Relaxed structures from a DFT study of the 180° domain wall on (100) in tetragonal KNbO3

They can include metastable forms and reference structures, such as a clean host or a free molecule. Learned potentials proposed many of the starting structures, and made any amorphous part.

The unit cell (KNbO3), relaxed in r2SCAN+rVV10:
5
Lattice="3.8512 0 0 0 3.8512 0 0 0 4.2834" pbc="T T T"
K 0 0 0.048
O 1.926 0 1.975
O 0 1.926 1.975
Nb 1.926 1.926 2.274
O 1.926 1.926 4.094

The unit cell (KNbO3), relaxed in r2SCAN:
5
Lattice="3.8561 0 0 0 3.8561 0 0 0 4.4283" pbc="T T T"
K 0 0 0.09
O 1.928 0 2.036
O 0 1.928 2.036
Nb 1.928 1.928 2.375
O 1.928 1.928 4.18

The unit cell (KNbO3), relaxed in PBEsol:
5
Lattice="3.8505 0 0 0 3.8505 0 0 0 4.3169" pbc="T T T"
K 0 0 0.064
O 1.925 0 1.986
O 0 1.925 1.986
Nb 1.925 1.925 2.296
O 1.925 1.925 4.114
